Relaxed crystal structures

Zn2Sn3O8 (C2/m), relaxed in r2SCAN:
{"group": "C2/m", "cell": {"a": 10.149, "b": 6.315, "c": 5.4, "beta": 111.95}, "sites": [["Zn", "4i", 0.3298, 0, 0.8698], ["Sn", "2a", 0, 0, 0], ["Sn", "4h", 0, 0.262, 0.5], ["O", "4i", 0.115, 0, 0.7416], ["O", "4i", 0.3823, 0, 0.2626], ["O", "8j", 0.1106, 0.2366, 0.2538]]}

Zn2Ge3O8 (C2/m), relaxed in r2SCAN:
{"group": "C2/m", "cell": {"a": 10.211, "b": 5.81, "c": 4.926, "beta": 111.63}, "sites": [["Zn", "4i", 0.3163, 0, 0.8446], ["Ge", "2a", 0, 0, 0], ["Ge", "4h", 0, 0.2637, 0.5], ["O", "4i", 0.1088, 0, 0.75], ["O", "4i", 0.387, 0, 0.2793], ["O", "8j", 0.1028, 0.2269, 0.2625]]}
